Relaxed point defects in AgHf2In5B8O24 (P63/m)

Each is one defect in a periodic cell, named by the atoms that it adds and removes. Nearby atoms may have rearranged, and its site needn't be the most stable one. Unless it was free, the lattice is the bulk crystal's, which may come from another functional.

One O vacancy (Ag8B64Hf16In40O191), relaxed in r2SCAN:
319
Lattice="-9.7178 0 0 4.8589 -8.4159 0 0 0 42.2749" pbc="T T T"
In -2.435 -4.207 0.005
In 2.425 -4.207 0.006
In -4.863 0 0.005
In -0.005 0.001 0.006
O -5.552 -6.803 1.296
O -0.69 -6.804 1.295
B -4.864 -5.609 1.296
O -3.486 -5.609 1.295
B -0.004 -5.609 1.296
O 1.374 -5.607 1.299
O -5.553 -4.416 1.297
O -0.695 -4.417 1.297
O -7.981 -2.597 1.298
O -3.122 -2.596 1.298
B -7.294 -1.402 1.297
O -5.916 -1.401 1.297
B -2.434 -1.402 1.297
O -1.056 -1.401 1.298
O -7.983 -0.21 1.296
O -3.124 -0.209 1.298
In -2.431 -7.012 2.577
In 2.425 -7.012 2.581
In -4.864 -2.802 2.581
In -0.005 -2.807 2.582
B -0.002 -8.413 3.874
O -4.174 -7.224 3.861
O 0.684 -7.217 3.874
O -1.741 -5.397 3.866
O 3.116 -5.398 3.869
O -3.812 -4.209 3.868
B -2.433 -4.206 3.87
O 1.045 -4.209 3.88
B 2.423 -4.206 3.874
O -6.609 -3.01 3.872
O -1.748 -3.01 3.872
O -4.171 -1.19 3.873
O 0.689 -1.195 3.872
O -6.24 0.001 3.869
O -1.38 -0.004 3.87
B -0.002 -0.003 3.868
In -4.857 -5.617 5.15
In -0.01 -5.61 5.167
In -7.291 -1.398 5.16
In -2.431 -1.398 5.164
O -3.166 -8.184 6.418
O 1.686 -8.176 6.427
O -1.05 -7.061 6.435
O 3.803 -7.058 6.419
B -2.43 -7.013 6.424
B 2.423 -7.009 6.429
O -3.076 -5.79 6.412
O 1.784 -5.783 6.438
O -5.609 -3.966 6.404
O -0.758 -3.977 6.437
O -3.489 -2.854 6.424
O 1.375 -2.882 6.449
B -4.867 -2.791 6.421
B -0.013 -2.818 6.442
O -5.514 -1.575 6.434
O -0.638 -1.588 6.423
Hf 4.851 -8.414 7.827
Hf -7.254 -4.182 7.798
Hf -2.468 -4.211 7.834
Hf 0.01 -8.397 7.861
O -4.205 -4.463 8.836
O -4.303 -6.805 8.855
O 0.571 -6.827 8.936
B -0.003 -5.591 8.918
O -1.362 -5.454 8.908
O 0.811 -4.485 8.868
O -1.887 -2.654 8.915
O -6.729 -2.642 8.891
B -7.297 -1.391 8.933
B -2.441 -1.399 8.93
O -8.654 -1.268 8.92
O -3.802 -1.277 8.92
O -6.505 -0.282 8.918
O -1.645 -0.296 8.871
B -4.926 -5.602 9.006
Ag 2.893 -5.997 9.97
Ag -2.445 -7.015 10.6
Ag -4.881 -2.824 10.612
Ag -0.024 -2.794 10.594
O -4.287 -6.863 12.236
O 0.556 -6.851 12.242
B -4.875 -5.632 12.238
B -0.009 -5.619 12.208
O -1.372 -5.478 12.22
O -4.1 -4.509 12.244
O 0.785 -4.501 12.208
O -6.737 -2.659 12.245
O -1.885 -2.662 12.214
B -7.305 -1.414 12.232
B -2.451 -1.412 12.215
O -3.814 -1.302 12.231
O -6.514 -0.301 12.237
O -6.242 -5.527 12.289
O -8.665 -1.289 12.251
O -1.663 -0.309 12.265
Hf 0.002 -8.411 13.301
Hf -2.445 -4.215 13.315
Hf 2.401 -4.217 13.338
Hf -0.038 -0.007 13.317
O -3.185 -8.192 14.729
O 1.674 -8.19 14.729
O -1.068 -7.074 14.721
O 3.791 -7.076 14.736
B -2.448 -7.025 14.721
B 2.411 -7.022 14.727
O -3.093 -5.801 14.721
O 1.765 -5.799 14.732
O -5.613 -3.98 14.727
O -0.751 -3.989 14.716
O -3.495 -2.866 14.72
O 1.361 -2.87 14.73
B -4.877 -2.809 14.721
B -0.02 -2.816 14.726
O -5.52 -1.589 14.723
O -0.664 -1.597 14.73
In -4.874 -5.618 15.989
In -0.023 -5.625 15.989
In -7.301 -1.405 15.984
In -2.45 -1.411 15.988
O -4.193 -7.227 17.288
O 0.669 -7.228 17.287
O -1.755 -5.408 17.285
O 3.107 -5.405 17.286
O -3.825 -4.22 17.284
B -2.447 -4.216 17.282
O 1.032 -4.224 17.283
B 2.411 -4.216 17.281
O -6.624 -3.018 17.285
O -1.761 -3.021 17.281
O -4.182 -1.2 17.286
O 0.679 -1.198 17.285
O -6.253 -0.013 17.288
B -4.875 -0.008 17.284
O -1.395 -0.016 17.287
B -0.017 -0.009 17.283
In -2.448 -7.022 18.568
In 2.414 -7.021 18.567
In -4.879 -2.814 18.566
In -0.016 -2.813 18.565
O -5.566 -6.811 19.86
O -0.708 -6.81 19.859
B -4.876 -5.618 19.858
O -3.498 -5.62 19.859
B -0.017 -5.618 19.857
O 1.361 -5.621 19.859
O -5.563 -4.424 19.859
O -0.704 -4.424 19.857
O -7.996 -2.603 19.859
O -3.137 -2.603 19.857
B -7.305 -1.411 19.858
O -5.928 -1.413 19.859
B -2.446 -1.411 19.857
O -1.068 -1.414 19.858
O -7.993 -0.217 19.86
O -3.133 -0.216 19.859
In -2.446 -4.215 21.14
In 2.413 -4.216 21.141
In -4.875 -0.008 21.141
In -0.017 -0.009 21.142
O -1.755 -8.213 22.433
O 3.103 -8.213 22.433
O -3.824 -7.023 22.433
B -2.446 -7.021 22.432
O 1.035 -7.022 22.433
B 2.413 -7.021 22.433
O -1.758 -5.827 22.433
O 3.101 -5.827 22.433
O -4.185 -4.005 22.433
O 0.674 -4.006 22.433
O -6.253 -2.815 22.433
B -4.875 -2.813 22.432
O -1.394 -2.814 22.433
B -0.016 -2.813 22.432
O -4.187 -1.619 22.433
O 0.671 -1.619 22.433
In -4.875 -5.618 23.716
In -0.016 -5.618 23.716
In -7.304 -1.41 23.716
In -2.446 -1.41 23.716
O -0.707 -7.231 25.007
O 4.152 -7.231 25.006
O -3.132 -5.41 25.006
O 1.727 -5.41 25.006
O -5.926 -4.213 25.006
B -2.445 -4.215 25.007
O -1.067 -4.213 25.006
B 2.414 -4.215 25.007
O -3.136 -3.023 25.006
O 1.723 -3.023 25.006
O -5.562 -1.202 25.006
O -0.703 -1.202 25.006
O -8.355 -0.005 25.007
B -4.875 -0.007 25.007
O -3.496 -0.005 25.007
B -0.016 -0.007 25.007
In -2.445 -7.02 26.295
In 2.414 -7.02 26.295
In -4.874 -2.813 26.295
In -0.015 -2.812 26.295
O -4.228 -6.839 27.565
O 0.631 -6.839 27.565
O -6.255 -5.567 27.565
B -4.874 -5.618 27.566
O -1.396 -5.567 27.565
B -0.015 -5.618 27.566
O -4.14 -4.447 27.565
O 0.719 -4.447 27.565
O -6.657 -2.631 27.565
O -1.798 -2.631 27.565
O -8.684 -1.359 27.565
B -7.304 -1.41 27.566
O -3.826 -1.359 27.565
B -2.445 -1.41 27.566
O -6.569 -0.239 27.565
O -1.71 -0.239 27.565
Hf -2.444 -4.215 28.966
Hf 2.414 -4.215 28.966
Hf -4.874 -0.007 28.966
Hf -0.015 -0.007 28.966
O -3.232 -8.136 30.049
O 1.627 -8.136 30.049
O -1.084 -7.144 30.05
O 3.775 -7.144 30.05
O -3.017 -5.78 30.049
O 1.842 -5.78 30.049
O -5.661 -3.928 30.049
O -0.802 -3.928 30.049
O -3.513 -2.936 30.049
O 1.346 -2.936 30.05
O -5.446 -1.572 30.049
O -0.587 -1.572 30.049
B -2.444 -7.02 30.066
B 2.415 -7.02 30.066
B -4.874 -2.812 30.066
B -0.015 -2.812 30.066
Ag -4.87 -5.614 31.707
Ag -0.011 -5.614 31.707
Ag -7.299 -1.406 31.707
Ag -2.44 -1.406 31.707
O -3.221 -8.131 33.381
O 1.638 -8.131 33.381
O -1.076 -7.134 33.382
O 3.783 -7.134 33.382
B -2.436 -7.013 33.363
B 2.423 -7.013 33.363
O -3.012 -5.775 33.381
O 1.847 -5.775 33.381
O -5.651 -3.923 33.381
O -0.792 -3.923 33.381
O -3.505 -2.926 33.381
O 1.354 -2.926 33.382
B -4.866 -2.806 33.363
B -0.007 -2.806 33.363
O -5.441 -1.567 33.381
O -0.582 -1.567 33.381
Hf -2.436 -4.208 34.457
Hf 2.423 -4.208 34.457
Hf -4.865 -0.001 34.457
Hf -0.007 0 34.457
O -4.221 -6.833 35.866
O 0.638 -6.833 35.866
O -6.246 -5.558 35.866
B -4.865 -5.611 35.863
O -1.387 -5.558 35.866
B -0.006 -5.611 35.863
O -4.129 -4.441 35.866
O 0.73 -4.442 35.866
O -6.65 -2.625 35.866
O -1.791 -2.625 35.866
B -7.295 -1.403 35.863
B -2.436 -1.403 35.863
O -8.675 -1.35 35.866
O -3.816 -1.35 35.866
O -6.559 -0.234 35.866
O -1.7 -0.234 35.866
In -2.435 -7.013 37.127
In 2.423 -7.013 37.127
In -4.865 -2.805 37.127
In -0.006 -2.805 37.127
O -3.486 -8.41 38.424
O 1.373 -8.41 38.425
O -0.7 -7.225 38.424
O 4.159 -7.225 38.424
O -3.119 -5.404 38.424
O 1.74 -5.404 38.424
O -5.916 -4.202 38.424
B -2.435 -4.208 38.422
O -1.057 -4.202 38.425
B 2.424 -4.208 38.422
O -3.13 -3.017 38.424
O 1.729 -3.017 38.425
O -5.549 -1.196 38.424
O -0.69 -1.196 38.424
B -4.865 0 38.422
B -0.006 0 38.422
In -4.864 -5.61 39.706
In -0.006 -5.61 39.706
In -7.294 -1.402 39.706
In -2.435 -1.402 39.706
O -1.747 -8.207 40.998
O 3.111 -8.207 40.998
O -3.813 -7.011 40.997
B -2.435 -7.013 40.996
O 1.047 -7.01 40.998
B 2.424 -7.013 40.997
O -1.744 -5.82 40.998
O 3.115 -5.82 40.998
O -4.177 -3.999 40.997
O 0.682 -3.999 40.998
O -6.242 -2.802 40.998
B -4.864 -2.805 40.996
O -1.383 -2.803 40.998
B -0.005 -2.805 40.997
O -4.173 -1.613 40.998
O 0.686 -1.613 40.998
